Relaxed structures from a DFT study of one Ar atom in porous organosilicate glass (SiCOH) with two methyl groups to three Si (modelled as Si27C18O45H54)

They can include metastable forms, forms that only their symmetry keeps from distorting, and reference structures, such as a clean host or a free molecule. Many lattices were held, and may come from another functional. Learned potentials proposed many of the starting structures, and made any amorphous part.

A cell of the film with one added Ar (1 Ar, 18 C, 54 H, 45 O and 27 Si atoms), relaxed in r2SCAN+rVV10:
145
Lattice="13.1147 -0.3886 -0.0922 -0.3884 13.3201 0.3641 -0.1153 0.3827 12.5071" pbc="T T T"
O 9.852 -0.267 -0.042
C 11.524 3.209 0.053
O 3.113 1.034 0.162
C 10.481 10.372 0.348
H 11.408 9.793 0.414
Si 10.827 12.18 0.435
Si 8.367 -0.228 0.615
O 0.801 5.049 0.677
Si 2.047 11.053 0.675
O 8.046 1.291 1.1
H 11.466 2.847 1.086
Si 2.24 5.641 1.14
H 9.828 10.062 1.172
O 1.683 9.615 1.287
H 8.033 4.356 1.511
Si 3.131 0.365 1.624
H 6.351 3.798 1.563
H 3.41 3.568 1.715
O 2.492 12.085 1.845
O 11.584 12.544 1.836
O 1.932 7.045 1.879
C 7.295 3.822 2.117
O 4.577 0.614 2.286
C 3.125 4.478 2.255
H 4.489 8.697 2.295
O 7.988 12.106 2.278
Si 2.063 8.542 2.448
H 6.762 9.323 2.434
O 2.003 1.058 2.549
Si 7.872 2.118 2.487
H 4.038 4.93 2.658
H 7.135 4.391 3.038
H 2.483 4.179 3.089
C 3.757 8.854 3.094
O 12.657 10.564 3.188
O 9.288 2.128 3.284
Si 11.85 11.967 3.316
H 8.23 9.244 3.421
C 7.203 9.625 3.387
Si 5.587 0.284 3.504
O 6.803 1.34 3.451
H 3.873 9.881 3.457
O 0.93 8.707 3.605
Si 7.243 11.453 3.569
O 5.74 12.086 3.681
H 4.006 8.171 3.913
Si 1.241 1.092 3.971
H 11.306 6.321 3.974
O 10.474 11.691 4.105
H 6.637 9.149 4.192
O 0.708 2.582 4.307
O -0.414 13.415 4.28
Si 0.237 9.96 4.352
Si 9.873 2.023 4.799
O 11.305 2.782 4.798
H 9.873 7.027 4.752
O 4.855 0.445 4.927
C 10.827 6.523 4.938
O 8.027 11.867 4.934
H 2.768 6.135 5.036
O 1.366 10.81 5.145
O 10.125 0.472 5.205
O 2.232 0.642 5.156
O 12.246 8.984 5.278
Si 12.813 2.742 5.387
H 10.624 5.556 5.409
Si 9.565 12.194 5.362
H 8.548 3.857 5.774
O 0.102 4.666 5.795
Si 3.598 0.245 5.931
H 7.755 2.29 6.01
C 8.723 2.803 6.011
H 3.054 4.714 6.043
Si 11.917 7.558 5.993
C 2.691 5.748 6.058
H 2.437 8.418 6.28
O 0.23 7.214 6.397
Si 0.94 5.768 6.629
H 3.957 9.258 6.624
Si 2.036 10.786 6.628
H 12.724 0.653 6.708
H 3.355 6.33 6.702
O 3.111 11.999 6.72
H 9.906 10.245 6.815
C 12.937 1.708 6.91
C 2.902 9.182 6.906
C 10.034 11.327 6.911
H 9.132 2.752 7.025
H 11.088 11.511 7.146
H 3.826 2.342 7.206
C 3.827 1.272 7.436
H 0.825 2.157 7.441
O 11.187 7.904 7.404
H 12.228 2.054 7.671
O 0.818 11.04 7.684
H 9.432 11.678 7.756
H 4.781 1.037 7.92
H 2.838 8.84 7.944
H 3.025 1.077 8.156
O 0.869 5.424 8.222
H 4.75 10.151 8.88
Ar 6.661 3.552 9.018
H 4.652 7.261 9.045
Si 11.52 7.979 8.995
Si 0.484 10.784 9.242
O 12.508 9.227 9.303
O 12.267 6.603 9.427
H 4.293 5.578 9.454
H 4.617 11.797 9.507
H 2.563 3.562 9.609
Si 0.475 6.083 9.649
H 9.434 9.079 9.643
H 9.283 7.316 9.72
C 4.684 10.743 9.796
C 4.498 6.565 9.877
C 9.951 8.157 9.929
O -0.117 12.143 9.888
H 3.956 2.545 10.029
O 1.851 10.374 9.989
O 1.696 7.014 10.166
C 3.131 3.132 10.44
H 5.437 6.505 10.437
H 5.613 10.605 10.356
O 1.35 0.921 10.653
O 0.172 4.869 10.659
Si 3.238 10.254 10.818
Si 3.118 7.153 10.948
H 6.987 0.267 11.02
H 3.558 3.951 11.029
H 10.135 8.187 11.007
O 3.363 8.716 11.329
Si 0.002 12.966 11.274
Si 2.065 2.104 11.521
O 11.658 13.039 11.698
H 10.974 2.822 11.914
H 9.868 10.5 11.913
H 6.83 11.916 11.914
O 3.145 11.243 12.117
Si 0.034 4.322 12.191
O 0.921 2.962 12.278
O 3.054 6.295 12.326
C 6.606 12.93 12.259
O 0.627 12.009 12.425
H 10.796 4.495 12.482
H 5.597 12.925 12.687

A cell of the film (18 C, 54 H, 45 O and 27 Si atoms), relaxed in r2SCAN+rVV10:
144
Lattice="13.2797 -0.2623 0.3669 -0.2554 13.3476 0.0317 0.3638 0.0324 12.6453" pbc="T T T"
Si 6.666 3.289 0.293
O 10.146 1.57 0.42
O 3.385 0.476 0.527
O 8.258 3.397 0.535
O 4.204 6.519 0.604
O 5.025 9.002 0.639
Si 3.715 8.053 0.705
O 6.713 10.99 0.707
Si 11.999 4.669 0.977
Si 12.091 12.341 1.028
Si 7.442 12.37 1.083
O 11.668 8.343 1.162
Si 9.542 2.775 1.299
H 1.353 2.502 1.402
O 10.661 3.907 1.495
O 6.592 0.092 1.554
O 5.966 2.641 1.601
H 12.526 1.316 1.715
H 0.642 5.976 1.711
O 12.021 10.897 1.749
H 2.894 3.271 1.786
Si 3.052 0.86 2.068
C 2.198 2.483 2.096
O 2.928 8.234 2.092
O 0.559 9.347 2.054
C 12.37 0.358 2.221
Si 12.265 9.386 2.239
O 8.523 12.106 2.254
C 13.004 5.217 2.415
Si 5.974 1.277 2.468
H 11.406 0.41 2.738
O 9.116 2.211 2.746
H 0.013 4.632 2.677
O 1.94 13.031 2.814
O 4.465 0.929 2.894
H 13.162 0.209 2.958
H 12.436 5.926 3.027
Si 1.865 9.08 2.979
H 1.833 2.728 3.098
O 2.553 10.507 3.355
O 11.504 9.15 3.646
O 6.843 1.457 3.819
Si 8.579 11.993 3.882
Si 2.062 11.917 3.998
Si 8.445 1.632 4.104
H 6.917 10.209 4.171
H 6.153 11.798 4.169
H 1.024 7.154 4.25
O 9.873 11.123 4.279
O 9.056 0.158 4.43
C 1.435 8.138 4.499
C 7.025 11.24 4.524
O 0.559 11.705 4.576
H 11.693 -0.001 4.861
H 8.858 8.193 4.867
Si 10.677 9.837 4.863
H 4.248 12.45 4.989
H 2.319 7.988 5.127
H 0.686 8.682 5.085
H 8.307 3.754 5.303
C 3.213 12.435 5.337
C 8.733 2.768 5.511
C 9.551 8.594 5.612
H 6.996 11.234 5.618
H 3.231 0.093 5.665
H 9.804 2.891 5.695
C 12.116 -0.084 5.862
H 12.801 0.758 6.017
H 10.125 7.757 6.02
O 11.707 10.391 5.997
Si 12.729 11.654 6.11
H 3.138 11.743 6.183
H 8.272 2.381 6.424
H 8.966 9.029 6.429
H 11.298 0.013 6.581
O 0.184 11.849 7.198
H 1.852 1.319 7.383
H 10.252 1.893 7.923
H 11.737 2.851 7.863
H 3.032 3.86 8.03
H 2.953 0.152 8.144
C 1.996 0.669 8.255
H 6.234 0.811 8.274
C 10.99 2.42 8.536
H 4.481 4.753 8.5
Si 0.34 12.837 8.481
H 7.047 2.35 8.61
H 0.36 4.7 8.627
C 3.461 4.502 8.807
H 2.882 5.429 8.835
H 1.189 8.988 8.906
O 12.474 0.036 8.974
C 6.794 1.371 9.03
H 10.471 3.239 9.045
H 2.065 1.299 9.147
H 7.731 0.841 9.236
H 2.406 7.721 9.152
H 2.879 9.427 9.169
C 2.093 8.723 9.465
Si 11.731 1.25 9.746
O 0.564 11.905 9.792
H 6.278 5.931 9.907
C 13.333 4.681 10.017
H 12.266 4.927 10.002
H 0.589 5.844 9.967
H 11.447 7.649 10.144
H 5.024 7.162 10.156
H 5.355 9.767 10.233
O 4.415 2.324 10.323
H 6.395 11.203 10.332
Si 3.458 3.628 10.434
O 10.519 0.619 10.635
Si 5.833 1.573 10.582
C 5.817 6.592 10.65
H 7.072 9.598 10.64
O 12.817 1.964 10.728
O 1.956 3.147 10.826
Si 0.377 3.544 10.812
C 6.187 10.225 10.779
H 11.566 9.255 10.883
H 6.585 7.295 10.983
C 11.293 8.211 11.071
O 2.778 12.457 11.082
O 5.472 0.113 11.208
Si 1.283 11.85 11.236
H 10.227 8.184 11.315
Si 1.788 8.809 11.28
O 6.738 2.418 11.633
O 4.022 4.581 11.623
O 0.608 7.785 11.725
O 1.326 10.308 11.708
Si 5.19 5.614 12.082
O 3.147 8.422 12.069
Si 3.997 12.815 12.086
Si 10.326 0.253 12.194
O 0.498 12.701 12.355
O 8.579 13.001 12.436
Si 12.291 7.52 12.451
Si 5.785 10.432 12.565
O 13.217 3.673 12.692
O 6.436 4.798 12.726
O 11.884 5.97 12.72
O 11.163 12.51 12.686
O 4.527 11.45 12.767

A cell of the film with one added Ar (1 Ar, 18 C, 54 H, 45 O and 27 Si atoms), relaxed in r2SCAN+rVV10:
145
Lattice="13.2797 -0.2623 0.3669 -0.2554 13.3476 0.0317 0.3638 0.0324 12.6453" pbc="T T T"
Si 6.666 3.292 0.296
O 10.142 1.573 0.415
O 3.378 0.472 0.532
O 8.257 3.404 0.54
O 4.2 6.513 0.623
Si 3.717 8.05 0.723
O 5.028 8.999 0.656
O 6.714 10.991 0.715
Si 11.997 4.673 0.973
Si 12.088 12.342 1.027
O 11.671 8.347 1.149
Si 7.443 12.374 1.08
Si 9.542 2.778 1.299
Ar 8.218 7.391 1.321
H 1.365 2.519 1.4
O 10.661 3.91 1.493
O 6.594 0.095 1.554
O 5.965 2.644 1.604
H 12.527 1.318 1.713
H 0.637 5.987 1.707
O 12.017 10.899 1.749
H 2.909 3.278 1.788
Si 3.051 0.865 2.072
C 2.208 2.494 2.096
O 2.927 8.237 2.107
O 0.556 9.348 2.052
C 12.369 0.36 2.219
Si 12.263 9.386 2.232
O 8.532 12.114 2.245
C 13 5.227 2.411
Si 5.975 1.279 2.468
H 11.405 0.414 2.736
O 9.119 2.21 2.746
H 0.01 4.643 2.675
O 1.934 13.041 2.821
O 4.467 0.929 2.895
H 13.161 0.212 2.957
H 12.43 5.935 3.021
Si 1.858 9.086 2.985
H 1.841 2.742 3.098
O 2.544 10.515 3.357
O 11.497 9.143 3.636
O 6.845 1.458 3.819
Si 8.579 11.993 3.873
Si 2.054 11.924 4.002
Si 8.447 1.63 4.103
H 6.913 10.209 4.136
H 6.151 11.799 4.139
H 1.01 7.165 4.256
O 9.869 11.119 4.273
O 9.054 0.155 4.427
C 1.421 8.148 4.506
C 7.02 11.238 4.497
O 0.55 11.712 4.577
H 8.846 8.197 4.838
H 11.677 -0.006 4.869
Si 10.671 9.83 4.854
H 4.241 12.452 4.992
H 2.303 7.997 5.137
H 0.671 8.693 5.089
H 8.312 3.751 5.305
C 3.206 12.441 5.34
C 8.738 2.764 5.511
C 9.539 8.586 5.591
H 6.981 11.225 5.591
H 3.227 0.1 5.665
H 9.809 2.887 5.695
C 12.099 -0.092 5.871
H 12.781 0.751 6.03
H 10.107 7.74 5.992
O 11.701 10.381 5.989
Si 12.718 11.648 6.111
H 3.129 11.752 6.188
H 8.277 2.376 6.425
H 8.952 9.015 6.41
H 11.28 -0.001 6.589
O 0.173 11.839 7.199
H 1.86 1.307 7.386
H 10.255 1.89 7.922
H 11.74 2.848 7.858
H 3.038 3.86 8.034
H 2.955 0.135 8.146
C 1.999 0.655 8.256
H 6.232 0.784 8.293
C 10.994 2.418 8.533
H 4.484 4.756 8.507
Si 0.339 12.827 8.481
H 7.054 2.323 8.611
H 0.37 4.698 8.625
C 3.464 4.502 8.813
H 2.882 5.427 8.84
H 1.214 8.979 8.912
O 12.478 0.034 8.977
C 6.795 1.35 9.041
H 10.476 3.238 9.041
H 2.069 1.283 9.149
H 2.428 7.712 9.168
H 2.902 9.417 9.185
H 7.73 0.818 9.252
C 2.114 8.714 9.477
Si 11.734 1.249 9.745
O 0.566 11.895 9.793
H 6.259 5.967 9.912
C 13.34 4.68 10.014
H 12.274 4.928 9.997
H 0.598 5.842 9.965
H 11.486 7.653 10.124
H 5.002 7.188 10.188
H 5.364 9.777 10.236
O 4.42 2.325 10.329
Si 3.46 3.627 10.44
H 6.406 11.208 10.358
O 10.52 0.62 10.632
Si 5.835 1.568 10.591
O 12.818 1.965 10.727
C 5.8 6.613 10.668
H 7.078 9.599 10.655
O 1.958 3.144 10.829
Si 0.379 3.544 10.812
C 6.192 10.227 10.793
H 11.599 9.258 10.867
H 6.567 7.315 11.008
C 11.321 8.214 11.05
O 2.778 12.449 11.087
O 5.47 0.111 11.22
Si 1.282 11.843 11.238
H 10.251 8.19 11.279
Si 1.796 8.803 11.29
O 6.741 2.416 11.639
O 4.021 4.582 11.629
O 0.619 7.775 11.73
O 1.325 10.301 11.712
Si 5.185 5.618 12.092
O 3.153 8.423 12.085
Si 3.994 12.81 12.094
Si 10.324 0.256 12.191
Si 12.298 7.519 12.442
O 0.494 12.696 12.353
O 8.575 13.002 12.429
Si 5.785 10.428 12.577
O 13.217 3.678 12.69
O 6.435 4.8 12.725
O 11.88 5.972 12.712
O 11.16 12.513 12.686
O 4.525 11.445 12.778

A cell of the film with one added Ar (1 Ar, 18 C, 54 H, 45 O and 27 Si atoms), relaxed in r2SCAN+rVV10:
145
Lattice="13.2797 -0.2623 0.3669 -0.2554 13.3476 0.0317 0.3638 0.0324 12.6453" pbc="T T T"
Si 6.652 3.291 0.299
O 10.12 1.555 0.427
O 8.245 3.395 0.532
O 3.376 0.442 0.562
O 4.173 6.507 0.579
O 5.034 8.977 0.609
Si 3.708 8.048 0.676
O 6.7 10.985 0.745
Si 11.996 4.671 0.954
Si 12.073 12.337 1.032
Si 7.429 12.373 1.093
O 11.676 8.333 1.175
Si 9.532 2.777 1.293
H 1.349 2.49 1.413
O 10.659 3.904 1.465
O 6.58 0.102 1.551
O 5.957 2.65 1.614
H 12.512 1.313 1.704
H 0.636 5.977 1.695
H 2.895 3.263 1.771
O 12.009 10.893 1.754
Si 3.048 0.856 2.097
C 2.2 2.482 2.1
O 2.925 8.243 2.063
O 0.557 9.358 2.067
C 12.356 0.36 2.218
Si 12.262 9.385 2.249
O 8.516 12.134 2.263
C 12.997 5.216 2.396
Si 5.971 1.283 2.477
H 11.396 0.421 2.741
H 0.006 4.629 2.656
O 9.117 2.239 2.753
O 4.466 0.933 2.915
O 1.93 13.044 2.865
H 13.153 0.216 2.951
H 12.428 5.923 3.009
Si 1.877 9.087 2.97
H 1.842 2.745 3.101
O 2.575 10.512 3.337
O 11.499 9.151 3.656
O 6.852 1.455 3.821
Si 8.589 12.019 3.89
Si 2.072 11.9 4.018
Si 8.451 1.65 4.109
H 1.06 7.154 4.244
H 6.915 10.245 4.189
H 6.167 11.842 4.197
O 9.884 11.143 4.27
O 9.078 0.182 4.436
C 1.47 8.138 4.492
C 7.036 11.274 4.544
O 0.576 11.646 4.597
H 11.738 -0.01 4.843
H 8.841 8.212 4.848
Si 10.667 9.848 4.865
H 4.254 12.447 5.012
H 2.362 7.989 5.108
H 0.726 8.676 5.089
H 8.287 3.77 5.309
C 3.22 12.408 5.362
C 8.723 2.788 5.517
C 9.517 8.622 5.605
H 7.015 11.266 5.638
H 3.222 0.055 5.709
H 9.792 2.923 5.705
C 12.177 -0.079 5.839
H 12.898 0.739 5.951
H 10.076 7.788 6.042
O 11.691 10.395 6.008
Si 12.739 11.636 6.116
H 3.159 11.701 6.196
H 8.265 2.395 6.429
H 8.913 9.074 6.398
H 11.379 0.074 6.569
O 0.177 11.829 7.212
H 1.836 1.303 7.377
H 11.709 2.812 7.838
H 10.225 1.853 7.921
H 3.045 3.846 8.003
Ar 9.118 11.786 8.119
H 2.939 0.15 8.157
C 1.978 0.664 8.256
H 6.274 0.734 8.315
C 10.965 2.391 8.521
H 4.498 4.726 8.482
Si 0.328 12.826 8.488
H 7.032 2.31 8.61
H 0.359 4.693 8.599
C 3.474 4.483 8.784
H 2.903 5.415 8.809
H 1.155 9.029 8.904
O 12.458 0.019 8.979
H 10.448 3.217 9.02
H 2.04 1.304 9.141
C 6.805 1.337 9.058
H 2.374 7.759 9.121
H 2.847 9.463 9.158
H 7.756 0.845 9.291
C 2.063 8.755 9.451
Si 11.714 1.238 9.743
O 0.557 11.901 9.803
H 0.589 5.839 9.936
H 6.301 5.933 9.907
C 13.331 4.677 9.987
H 12.265 4.927 9.971
H 5.028 7.149 10.135
H 11.434 7.692 10.15
H 5.419 9.805 10.212
O 4.406 2.299 10.308
Si 3.456 3.611 10.411
H 6.459 11.236 10.367
O 10.505 0.612 10.639
Si 5.823 1.556 10.594
C 5.82 6.588 10.641
O 12.801 1.966 10.713
H 7.125 9.624 10.66
O 1.95 3.141 10.798
Si 0.371 3.544 10.788
C 6.237 10.25 10.789
H 11.555 9.287 10.913
H 6.574 7.301 10.987
C 11.284 8.239 11.086
O 2.766 12.455 11.1
O 5.462 0.104 11.236
Si 1.27 11.85 11.249
H 10.218 8.208 11.332
Si 1.776 8.818 11.271
O 6.713 2.418 11.644
O 4.027 4.561 11.599
O 0.603 7.787 11.717
O 1.312 10.308 11.724
O 3.146 8.428 12.039
Si 5.182 5.606 12.066
Si 3.988 12.798 12.107
Si 10.307 0.241 12.197
O 0.481 12.703 12.362
O 8.56 12.983 12.432
Si 12.287 7.527 12.451
Si 5.793 10.424 12.568
O 13.219 3.682 12.667
O 6.425 4.801 12.729
O 11.876 5.975 12.702
O 11.145 12.499 12.69
O 4.519 11.422 12.767

A cell of the film with one added Ar (1 Ar, 18 C, 54 H, 45 O and 27 Si atoms), relaxed in r2SCAN+rVV10:
145
Lattice="13.2797 -0.2623 0.3669 -0.2554 13.3476 0.0317 0.3638 0.0324 12.6453" pbc="T T T"
Si 6.651 3.291 0.304
O 10.131 1.572 0.424
O 3.383 0.468 0.536
O 8.237 3.39 0.576
O 4.205 6.516 0.61
Si 3.722 8.053 0.712
O 5.035 9 0.661
O 6.712 11 0.743
Si 11.995 4.667 0.962
Si 12.083 12.341 1.01
Si 7.442 12.388 1.087
O 11.682 8.331 1.159
Si 9.538 2.775 1.313
H 1.36 2.503 1.404
O 6.594 0.119 1.545
O 10.653 3.916 1.483
O 5.928 2.657 1.607
H 12.525 1.312 1.709
H 0.643 5.969 1.695
O 12 10.893 1.724
H 2.901 3.267 1.799
Si 3.05 0.855 2.077
C 2.201 2.481 2.103
O 2.918 8.234 2.089
O 0.557 9.371 2.056
C 12.367 0.351 2.209
Si 12.261 9.391 2.23
O 8.53 12.147 2.257
C 13.004 5.213 2.399
Si 5.966 1.29 2.47
H 11.405 0.403 2.728
H 0.009 4.628 2.662
O 9.142 2.214 2.769
O 1.937 13.027 2.822
H 13.161 0.197 2.944
O 4.464 0.92 2.905
H 12.438 5.924 3.01
Si 1.86 9.084 2.98
H 1.829 2.725 3.103
O 2.559 10.504 3.364
O 11.493 9.158 3.634
O 6.845 1.473 3.813
Si 8.575 12.008 3.884
Si 2.06 11.912 4.005
Si 8.444 1.642 4.117
H 6.907 10.222 4.133
H 6.146 11.812 4.145
H 1.004 7.158 4.239
O 9.866 11.132 4.278
O 9.044 0.165 4.455
C 1.419 8.138 4.494
C 7.014 11.248 4.5
O 0.554 11.693 4.574
H 8.84 8.203 4.849
H 11.701 0.005 4.865
Si 10.667 9.84 4.854
H 4.238 12.451 5.01
H 2.299 7.98 5.125
H 0.671 8.684 5.079
H 8.284 3.765 5.307
C 3.201 12.435 5.35
C 8.716 2.784 5.523
C 9.536 8.596 5.596
H 6.974 11.228 5.594
H 3.214 0.094 5.672
H 9.785 2.917 5.713
C 12.119 -0.09 5.867
H 12.807 0.748 6.032
H 10.108 7.754 5.998
O 11.698 10.385 5.992
Si 12.725 11.644 6.108
H 3.121 11.747 6.198
H 8.253 2.399 6.436
H 8.955 9.029 6.416
H 11.298 0.005 6.582
O 0.18 11.834 7.196
H 1.82 1.322 7.392
H 11.782 2.772 7.801
H 10.272 1.857 7.886
H 3.034 3.844 8.032
H 2.937 0.162 8.139
C 1.974 0.667 8.258
H 6.229 0.816 8.285
C 11.019 2.386 8.485
H 4.486 4.734 8.497
Si 0.334 12.815 8.484
H 7.065 2.343 8.633
H 0.361 4.695 8.615
C 3.465 4.488 8.806
H 2.889 5.418 8.828
H 1.199 8.982 8.911
O 12.459 -0.006 8.999
C 6.796 1.364 9.044
H 10.521 3.235 8.961
H 7.725 0.82 9.247
H 2.041 1.292 9.154
H 2.42 7.718 9.155
H 2.888 9.424 9.171
C 2.104 8.718 9.468
Si 11.728 1.238 9.734
O 0.584 11.876 9.785
H 6.227 5.944 9.882
C 13.332 4.676 10.004
H 12.265 4.923 9.988
H 0.588 5.839 9.955
H 11.492 7.671 10.129
H 4.984 7.177 10.172
H 5.398 9.773 10.248
O 4.416 2.32 10.336
Si 3.455 3.622 10.438
H 6.435 11.209 10.37
Ar 9.231 5.261 10.547
O 10.5 0.647 10.629
Si 5.834 1.567 10.595
C 5.787 6.6 10.641
O 12.816 1.959 10.708
H 7.108 9.605 10.682
O 1.952 3.143 10.822
Si 0.372 3.539 10.8
C 6.22 10.229 10.809
H 11.655 9.272 10.874
H 6.566 7.299 10.961
C 11.347 8.235 11.056
O 2.783 12.448 11.089
O 5.473 0.108 11.22
Si 1.289 11.837 11.235
H 10.277 8.243 11.288
Si 1.805 8.803 11.285
O 6.739 2.412 11.647
O 4.014 4.58 11.626
O 0.635 7.77 11.738
O 1.332 10.297 11.717
Si 5.183 5.617 12.079
O 3.171 8.428 12.066
Si 3.998 12.808 12.097
Si 10.315 0.264 12.186
O 0.493 12.694 12.342
Si 12.314 7.517 12.445
O 8.572 13 12.428
Si 5.794 10.433 12.59
O 13.204 3.664 12.678
O 6.436 4.802 12.713
O 11.889 5.97 12.702
O 11.16 12.523 12.662
O 4.528 11.443 12.779

A cell of the film with one added Ar (1 Ar, 18 C, 54 H, 45 O and 27 Si atoms), relaxed in r2SCAN+rVV10:
145
Lattice="13.2797 -0.2623 0.3669 -0.2554 13.3476 0.0317 0.3638 0.0324 12.6453" pbc="T T T"
Si 6.671 3.285 0.284
O 10.153 1.569 0.427
O 3.405 0.465 0.527
O 8.264 3.398 0.521
O 4.199 6.513 0.608
O 5.036 8.993 0.639
Si 3.72 8.051 0.71
O 6.723 10.983 0.714
Si 12.001 4.664 0.986
Si 12.09 12.338 1.034
Si 7.44 12.367 1.097
O 11.676 8.335 1.18
Si 9.541 2.777 1.298
H 1.307 2.449 1.391
O 10.66 3.907 1.503
O 6.58 0.074 1.577
O 5.98 2.63 1.59
H 12.508 1.312 1.733
H 2.851 3.255 1.667
H 0.654 5.953 1.725
O 12.026 10.892 1.752
C 2.18 2.477 2.049
Si 3.051 0.864 2.06
O 2.938 8.239 2.099
O 0.564 9.348 2.069
C 12.363 0.35 2.233
Si 12.271 9.385 2.251
O 8.523 12.105 2.266
C 13.01 5.204 2.426
Si 5.97 1.278 2.473
O 9.101 2.215 2.742
H 0.008 4.615 2.688
H 11.399 0.39 2.751
O 1.942 13.034 2.81
O 4.456 0.954 2.898
H 13.156 0.205 2.968
H 12.448 5.918 3.037
Si 1.875 9.084 2.99
H 1.855 2.77 3.052
O 2.559 10.514 3.363
O 11.507 9.156 3.658
O 6.835 1.464 3.826
Ar 4.483 4.801 3.752
Si 8.582 11.999 3.895
Si 2.064 11.925 3.999
Si 8.438 1.64 4.106
H 6.925 10.211 4.185
H 6.158 11.799 4.195
H 1.033 7.16 4.262
O 9.881 11.136 4.291
O 9.052 0.167 4.434
C 1.452 8.14 4.51
C 7.034 11.241 4.542
O 0.561 11.714 4.578
H 11.694 0.009 4.875
H 8.856 8.207 4.882
Si 10.682 9.846 4.875
H 4.247 12.475 4.991
H 2.34 7.982 5.131
H 0.711 8.687 5.104
H 8.302 3.764 5.302
C 3.212 12.451 5.338
C 8.732 2.779 5.509
C 9.551 8.608 5.626
H 7.01 11.229 5.637
H 3.221 0.107 5.666
H 9.804 2.905 5.688
C 12.12 -0.077 5.875
H 12.805 0.766 6.029
H 10.123 7.771 6.036
O 11.713 10.398 6.007
Si 12.736 11.661 6.116
H 3.142 11.759 6.183
H 8.277 2.392 6.425
H 8.968 9.047 6.441
H 11.305 0.017 6.596
O 0.195 11.855 7.202
H 1.847 1.326 7.395
H 10.243 1.884 7.93
H 11.73 2.839 7.863
H 3.035 3.859 8.03
H 2.952 0.164 8.155
C 1.993 0.677 8.266
H 6.219 0.832 8.255
C 10.983 2.411 8.54
H 4.479 4.756 8.506
Si 0.342 12.838 8.489
H 7.038 2.364 8.605
H 0.354 4.701 8.633
C 3.459 4.5 8.81
H 2.876 5.425 8.837
H 1.186 8.982 8.918
O 12.471 0.03 8.983
C 6.783 1.38 9.015
H 10.467 3.233 9.047
H 7.72 0.847 9.21
H 2.06 1.307 9.158
H 2.409 7.721 9.164
H 2.874 9.429 9.177
C 2.092 8.722 9.476
Si 11.726 1.245 9.752
O 0.568 11.903 9.798
H 6.272 5.932 9.909
C 13.328 4.681 10.023
H 12.262 4.93 10.011
H 0.587 5.842 9.974
H 5.014 7.159 10.16
H 11.453 7.659 10.16
H 5.391 9.755 10.229
O 4.41 2.32 10.326
H 6.427 11.192 10.337
Si 3.453 3.625 10.436
O 10.515 0.614 10.644
Si 5.831 1.572 10.574
H 7.104 9.589 10.649
O 12.811 1.963 10.73
C 5.809 6.591 10.652
O 1.952 3.145 10.827
Si 0.372 3.542 10.817
C 6.216 10.213 10.782
H 11.574 9.261 10.908
H 6.575 7.296 10.986
C 11.3 8.216 11.09
O 2.78 12.453 11.086
O 5.477 0.109 11.196
Si 1.283 11.85 11.243
H 10.234 8.189 11.333
Si 1.79 8.81 11.292
O 6.74 2.418 11.622
O 4.019 4.577 11.625
O 0.614 7.783 11.74
O 1.324 10.308 11.719
Si 5.187 5.61 12.084
O 3.152 8.427 12.077
Si 4.008 12.807 12.081
Si 10.325 0.252 12.205
O 0.496 12.703 12.36
Si 12.297 7.517 12.466
O 8.574 13.009 12.453
Si 5.8 10.422 12.564
O 13.214 3.668 12.697
O 6.434 4.793 12.727
O 11.889 5.967 12.731
O 11.16 12.506 12.695
O 4.541 11.439 12.754
